Relaxed structures from a DFT study of interstitial Cl in amorphous In-Ga-Zn oxide (In:Ga:Zn = 1:2:1)

They can include metastable forms and reference structures, such as a clean host or a free molecule. Learned potentials proposed many of the starting structures, and made any amorphous part.

A periodic cell (ClGa36In18O99Zn18, charge -1), relaxed in r2SCAN:
172
Lattice="13.0268 0 0 0 13.0268 0 0 0 13.0268" pbc="T T T"
Ga 3.416 8.096 0.114
O 8.413 12.991 0.093
O 12.807 3.881 0.192
Ga 1.342 2.862 0.347
Ga 10.428 8.061 0.412
O 3.623 12.592 0.397
O 8.094 5.494 0.525
O 6.981 2.605 0.577
O 4.647 9.407 0.618
Ga 8.585 1.633 0.683
Ga 11.897 10.352 0.673
Zn 2.924 10.827 0.728
O 12.375 8.475 0.752
Ga 11.253 3.16 0.941
O 10.126 9.879 0.934
Zn 8.779 11.313 0.988
Ga 12.968 0.503 1.131
Ga 1.425 5.941 1.139
O 0.061 11.695 1.101
O 2.242 4.3 1.342
O 1.522 1.446 1.478
O 4.258 2.461 1.458
O 2.988 6.961 1.557
O 7.296 9.978 1.611
O 11.61 1.609 1.846
Ga 9.108 5.611 2.014
O 10.563 4.483 2.114
O 9.671 7.397 2.066
In 3.387 0.475 2.261
Ga 3.732 4.033 2.382
O 5.479 4.626 2.404
Zn 5.642 9.118 2.364
O 8.486 1.772 2.536
O 0.264 6.2 2.487
In 6.341 2.333 2.588
O 6.878 7.586 2.61
Ga 8.376 8.694 2.579
O 2.799 11.389 2.638
Zn 12.691 8.117 2.745
O 9.671 12.018 2.674
O 5.529 0.353 2.813
O 11.982 10 2.841
In 0.728 11.084 3.104
Ga 2.726 7.768 3.202
Ga 6.422 5.948 3.26
O 1.372 8.968 3.285
O 4.223 8.728 3.511
O 0.233 0.061 3.594
Ga 9.166 0.466 3.634
O 8.134 5.225 3.614
In 11.792 5.237 3.607
Ga 10.486 10.663 3.597
Zn 12.046 1.562 3.728
O 9.095 9.523 4.075
O 3.175 3.913 4.176
O 3.139 0.915 4.275
O 12.495 3.398 4.259
Ga 5.968 12.569 4.384
In 3.338 10.291 4.519
O 6.051 2.716 4.627
O 12.049 7.107 4.555
O 7.721 0.14 4.74
O 2.407 6.73 4.69
O 5.377 10.883 4.728
O 10.591 0.771 4.752
O 5.536 6.325 4.783
Zn 1.34 3.738 4.866
Zn 4.22 2.263 5.095
O 1.54 11.116 5.144
Zn 3.831 5.463 5.153
In 1.45 0.238 5.306
O 11.158 10.969 5.348
Ga 8.592 4.633 5.367
Ga 0.715 6.956 5.438
O 10.424 5.045 5.477
O 8.572 2.851 5.698
Ga 7.127 1.642 5.785
O 5.545 0.431 5.998
O 1.086 2.213 6.021
Zn 11.764 3.547 6.11
O 0.598 5.198 6.074
Zn 10.865 6.92 6.116
In 9.48 10.147 6.327
Ga 11.144 12.97 6.323
O 3.672 9.179 6.405
Ga 6.108 6.501 6.513
O 0.519 8.403 6.475
In 0.024 10.392 6.547
In 5.813 9.923 6.567
O 7.585 5.436 6.749
O 9.528 8.164 6.794
O 7.617 10.917 6.848
O 12.913 12.557 6.78
O 4.408 5.781 7.039
O 11.189 1.759 7.124
O 4.023 2.415 7.095
O 2.662 0.209 7.274
Zn 3.238 7.377 7.251
Zn 9.328 2.32 7.429
O 6.27 8.078 7.403
O 9.942 12.082 7.421
Ga 4.479 0.554 7.466
Ga 2.152 2.176 7.502
O 7.727 1.146 7.585
Ga 8.188 12.39 7.88
O 12.25 3.981 8.015
Ga 0.798 5.055 8.031
O 1.619 6.715 8.144
O 11.462 6.784 8.101
O 1.576 10.532 8.141
O 2.225 3.863 8.248
O 11.819 9.691 8.187
Ga 3.253 9.902 8.154
O 4.833 10.855 8.187
Zn 4.283 4.206 8.255
Zn 0.039 8.117 8.449
Ga 12.26 2.193 8.603
Ga 9.98 7.893 8.567
In 1.186 12.514 8.648
O 9.259 3.731 8.707
Zn 10.75 5.094 8.841
O 0.953 1.62 8.889
O 6.025 3.597 8.919
In 7.559 5.031 8.954
O 5.202 0.345 9.087
O 3.654 8.303 9.06
Zn 5.63 8.104 9.349
O 9.055 6.525 9.446
O 7.786 11.95 9.594
O 9.661 9.346 9.659
Zn 5.893 11.465 9.655
In 6.454 1.792 9.767
O 12.618 12.3 9.85
O 3.582 5.089 10.019
O 6.217 6.349 9.968
In 11.365 10.649 10
O 11.279 1.851 10.083
O 0.739 5.091 10.101
In 2.27 6.86 10.21
Zn 2.13 3.731 10.286
O 0.597 8.094 10.38
O 6.551 9.22 10.638
In 9.607 2.918 10.74
Cl 2.681 11.986 10.671
O 8.188 1.373 10.763
O 10.794 4.694 10.762
Ga 8.389 9.25 10.952
Ga 11.844 0.386 11.086
O 7.957 4.344 11.136
Ga 4.924 5.723 11.062
O 10.382 12.259 11.126
Ga 8.545 12.537 11.259
O 5.017 1.647 11.516
O 5.676 11.81 11.544
In 9.229 6.041 11.574
In 12.493 5.423 11.721
O 3.886 7.142 11.689
O 12.205 10.028 11.834
Ga 4.365 12.997 11.834
O 2.547 2.937 11.979
O 8.236 10.751 12.022
O 8.916 8.008 12.202
Ga 0.435 8.622 12.152
O 12.796 1.099 12.427
O 5.273 4.481 12.395
O 1.066 6.605 12.505
Ga 4.303 2.888 12.634
In 6.283 10.157 12.595
O 10.959 6.434 12.72
Ga 7.083 4.207 12.773
O 9.836 2.724 12.888
O 2.046 9.308 12.889

A periodic cell (ClGa36In18O99Zn18, charge -1), relaxed in HSE06:
172
Lattice="13.0268 0 0 0 13.0268 0 0 0 13.0268" pbc="T T T"
Ga 3.414 8.095 0.104
O 8.43 12.989 0.069
O 12.815 3.87 0.196
Ga 1.374 2.904 0.394
Ga 10.44 8.06 0.411
O 3.623 12.588 0.417
O 8.109 5.49 0.533
O 6.987 2.61 0.581
O 4.653 9.396 0.602
Ga 8.585 1.626 0.669
O 12.379 8.478 0.746
Ga 11.909 10.352 0.673
Zn 2.929 10.819 0.748
Ga 11.255 3.161 0.941
O 10.141 9.882 0.913
Zn 8.777 11.303 0.975
Ga 12.96 0.51 1.062
O 0.044 11.709 1.119
Ga 1.429 5.96 1.155
O 1.514 1.433 1.447
O 2.245 4.32 1.388
O 4.259 2.469 1.47
O 2.981 6.986 1.56
O 7.298 9.959 1.587
O 11.633 1.613 1.833
Ga 9.118 5.615 2.021
O 10.575 4.492 2.116
O 9.669 7.402 2.057
In 3.371 0.465 2.269
Zn 5.636 9.092 2.34
Ga 3.751 4.038 2.403
O 5.479 4.649 2.396
O 8.478 1.738 2.518
O 0.253 6.206 2.485
In 6.343 2.288 2.573
O 6.88 7.583 2.614
Ga 8.371 8.691 2.568
Zn 12.699 8.126 2.749
O 2.783 11.392 2.65
O 9.656 11.997 2.677
O 5.512 0.335 2.809
O 11.988 10.009 2.835
In 0.719 11.104 3.119
Ga 2.721 7.792 3.201
Ga 6.43 5.947 3.264
O 1.37 8.986 3.283
O 4.214 8.754 3.506
O 0.246 0.06 3.643
Ga 9.158 0.445 3.627
O 8.144 5.241 3.62
In 11.803 5.235 3.607
Ga 10.488 10.651 3.592
Zn 12.055 1.552 3.715
O 9.094 9.514 4.062
O 3.188 3.921 4.188
O 3.136 0.915 4.271
O 12.497 3.404 4.259
Ga 5.946 12.576 4.392
In 3.331 10.296 4.531
O 6.054 2.694 4.59
O 12.062 7.088 4.565
O 7.704 0.14 4.722
O 10.587 0.755 4.734
O 2.401 6.739 4.674
O 5.552 6.325 4.788
O 5.349 10.904 4.765
Zn 1.344 3.736 4.874
Zn 4.22 2.27 5.087
Zn 3.833 5.492 5.148
O 1.543 11.111 5.155
In 1.465 0.231 5.323
O 11.153 10.941 5.344
Ga 8.593 4.646 5.373
Ga 0.723 6.954 5.449
O 10.422 5.05 5.476
O 8.557 2.869 5.702
Ga 7.132 1.643 5.767
O 5.537 0.455 5.995
O 1.099 2.206 6.017
Zn 11.754 3.553 6.105
O 0.627 5.199 6.087
Zn 10.868 6.925 6.121
In 9.463 10.146 6.299
Ga 11.144 12.965 6.309
O 3.673 9.182 6.413
Ga 6.112 6.505 6.517
O 0.518 8.401 6.479
In 5.805 9.929 6.578
In 0.029 10.387 6.562
O 7.585 5.441 6.76
O 9.539 8.182 6.801
O 7.613 10.91 6.836
O 12.906 12.544 6.774
O 4.414 5.785 7.037
O 11.179 1.764 7.103
O 4.012 2.433 7.089
O 2.665 0.225 7.286
Zn 3.251 7.378 7.277
Zn 9.312 2.321 7.431
O 6.262 8.086 7.394
O 9.93 12.075 7.383
Ga 4.478 0.593 7.46
Ga 2.142 2.177 7.506
O 7.733 1.132 7.553
Ga 8.187 12.385 7.863
O 12.253 3.982 8.012
Ga 0.809 5.044 8.041
O 11.448 6.786 8.108
O 1.594 10.554 8.139
O 1.621 6.707 8.155
O 11.848 9.69 8.204
Ga 3.257 9.903 8.156
O 4.836 10.846 8.196
O 2.221 3.846 8.279
Zn 4.287 4.211 8.257
Zn 0.035 8.102 8.456
Ga 12.242 2.193 8.583
Ga 9.968 7.886 8.57
In 1.178 12.518 8.64
O 9.255 3.73 8.717
O 0.924 1.609 8.866
O 6.032 3.592 8.939
Zn 10.755 5.09 8.856
In 7.563 5.023 8.964
O 5.199 0.379 9.078
O 3.656 8.309 9.068
Zn 5.641 8.102 9.35
O 9.056 6.516 9.456
Zn 5.871 11.519 9.646
O 7.769 11.968 9.578
O 9.677 9.329 9.675
In 6.439 1.802 9.801
O 12.614 12.282 9.831
O 6.204 6.33 9.947
O 11.24 1.834 10.043
O 3.581 5.096 10.02
In 11.384 10.624 10.007
O 0.736 5.096 10.115
In 2.272 6.859 10.21
Zn 2.132 3.749 10.314
O 0.614 8.088 10.392
In 9.607 2.921 10.744
O 6.572 9.166 10.674
Cl 2.645 12.053 10.691
O 8.183 1.381 10.758
O 10.804 4.684 10.775
Ga 11.814 0.371 11.036
Ga 8.404 9.24 10.964
Ga 4.925 5.72 11.059
O 10.369 12.235 11.077
O 7.973 4.353 11.151
Ga 8.546 12.531 11.239
O 5.015 1.635 11.54
O 5.63 11.777 11.54
In 9.247 6.038 11.577
In 12.5 5.413 11.736
O 3.878 7.127 11.691
O 12.227 10.035 11.837
Ga 4.353 12.99 11.856
O 2.563 2.969 12.014
O 8.22 10.752 12.008
O 8.941 7.997 12.2
Ga 0.444 8.624 12.155
O 12.743 1.081 12.379
O 5.29 4.476 12.384
O 1.062 6.595 12.519
Ga 4.319 2.891 12.649
In 6.28 10.14 12.575
O 10.972 6.438 12.708
Ga 7.094 4.215 12.783
O 9.838 2.723 12.891
O 2.054 9.308 12.884

A periodic cell (Ga36In18O99Zn18), relaxed in r2SCAN:
171
Lattice="13.0268 0 0 0 13.0268 0 0 0 13.0268" pbc="T T T"
Ga 3.397 8.043 0.114
O 8.424 12.995 0.064
Ga 1.247 2.661 0.173
O 12.822 3.876 0.164
O 3.456 12.614 0.264
Ga 10.426 8.055 0.405
O 8.09 5.483 0.496
O 7.024 2.605 0.577
O 4.639 9.361 0.603
Ga 8.618 1.631 0.692
Ga 11.894 10.319 0.708
Zn 2.946 10.78 0.692
O 12.373 8.438 0.799
Ga 11.276 3.169 0.938
O 10.11 9.869 0.942
Zn 8.755 11.302 0.968
Ga 1.429 5.84 1.118
O 0.054 11.683 1.081
O 2.293 4.226 1.183
Ga 13.006 0.487 1.344
O 4.285 2.411 1.421
O 1.561 1.473 1.546
O 2.977 6.909 1.554
O 7.287 9.942 1.558
O 11.595 1.626 1.875
Ga 9.094 5.596 1.995
O 10.567 4.491 2.092
O 9.666 7.378 2.053
In 3.382 0.465 2.225
Ga 3.703 3.99 2.323
Zn 5.635 9.084 2.346
O 5.461 4.582 2.387
O 8.484 1.755 2.539
O 0.32 6.136 2.512
In 6.335 2.33 2.565
O 6.875 7.56 2.589
Ga 8.371 8.674 2.553
O 2.808 11.377 2.584
Zn 12.709 8.074 2.749
O 9.658 12.007 2.659
O 5.523 0.321 2.759
O 11.982 9.984 2.846
In 0.74 11.038 3.067
Ga 6.407 5.915 3.225
Ga 2.725 7.716 3.196
O 1.386 8.944 3.293
O 0.199 0.058 3.498
O 4.213 8.699 3.489
Ga 9.142 0.441 3.631
O 8.12 5.192 3.589
In 11.786 5.235 3.593
Ga 10.477 10.652 3.579
Zn 11.987 1.586 3.766
O 3.149 3.879 4.128
O 9.075 9.519 4.055
O 3.169 0.835 4.269
O 12.468 3.398 4.281
Ga 5.934 12.565 4.359
O 12.058 7.103 4.544
In 3.328 10.268 4.48
O 6.023 2.669 4.608
O 7.696 0.118 4.733
O 2.42 6.72 4.72
O 5.366 10.867 4.685
O 10.562 0.749 4.763
Zn 1.324 3.737 4.845
O 5.529 6.289 4.753
Zn 4.191 2.239 5.079
Zn 3.836 5.411 5.121
O 1.523 11.12 5.11
In 1.438 0.231 5.248
Ga 8.579 4.62 5.348
O 11.141 10.961 5.341
Ga 0.718 6.945 5.443
O 10.407 5.054 5.467
O 8.545 2.835 5.691
Ga 7.101 1.622 5.775
O 5.545 0.384 6.011
O 1.103 2.184 5.981
Zn 11.752 3.599 6.123
O 0.581 5.185 6.071
Zn 10.862 6.928 6.105
In 9.44 10.146 6.281
Ga 11.113 12.964 6.333
O 3.659 9.17 6.368
Ga 6.104 6.478 6.48
O 0.518 8.402 6.475
In 5.8 9.914 6.521
In 0.016 10.378 6.514
O 7.587 5.426 6.736
O 9.55 8.184 6.798
O 12.892 12.544 6.766
O 7.597 10.906 6.859
O 4.412 5.748 7.011
O 11.178 1.746 7.147
O 4.026 2.374 7.081
Zn 3.25 7.349 7.207
O 2.643 0.183 7.28
Zn 9.315 2.321 7.409
O 6.263 8.069 7.351
O 9.928 12.069 7.43
Ga 4.466 0.5 7.471
Ga 2.156 2.154 7.475
O 7.701 1.137 7.597
Ga 8.178 12.375 7.878
O 12.247 3.989 8.016
Ga 0.811 5.051 8.026
O 1.631 6.712 8.121
O 11.471 6.806 8.095
Ga 3.27 9.88 8.109
O 4.815 10.894 8.124
O 2.224 3.841 8.22
Zn 4.298 4.175 8.229
O 11.913 9.762 8.224
O 1.617 10.557 8.19
Zn 0.051 8.121 8.459
Ga 12.254 2.216 8.609
Ga 9.985 7.902 8.57
In 1.109 12.514 8.578
O 9.282 3.717 8.699
Zn 10.745 5.117 8.833
O 0.94 1.597 8.858
O 6.042 3.566 8.893
In 7.569 5.01 8.941
O 3.684 8.293 9.021
O 5.121 0.344 9.143
Zn 5.661 8.072 9.3
O 9.057 6.529 9.433
Zn 5.887 11.441 9.612
O 7.749 11.996 9.609
In 6.523 1.743 9.667
O 9.736 9.369 9.66
O 6.224 6.325 9.945
O 3.593 5.074 9.989
O 0.759 5.083 10.086
In 11.482 10.655 10.053
O 11.386 1.849 10.154
In 2.291 6.862 10.18
O 12.929 12.225 10.159
Zn 2.151 3.726 10.258
O 0.612 8.08 10.383
O 6.612 9.187 10.572
O 8.248 1.364 10.71
In 9.65 2.913 10.736
O 10.8 4.695 10.744
Ga 8.444 9.266 10.925
Ga 4.929 5.707 11.04
O 7.976 4.33 11.114
O 10.493 12.303 11.106
Ga 11.997 0.421 11.18
Ga 8.642 12.557 11.236
O 5.314 11.509 11.455
O 5.167 1.631 11.591
In 9.22 6.047 11.562
In 12.499 5.417 11.698
O 3.893 7.127 11.67
O 2.556 2.793 11.881
O 12.167 9.93 11.878
O 8.207 10.782 11.978
Ga 4.617 13.022 12.019
O 8.898 8.021 12.199
Ga 0.429 8.55 12.182
O 5.27 4.455 12.365
O 1.054 6.595 12.516
In 6.294 10.014 12.54
O 12.941 1.152 12.56
Ga 4.276 2.885 12.611
Ga 7.085 4.186 12.74
O 10.963 6.454 12.674
O 9.878 2.692 12.876
O 2.047 9.278 12.865
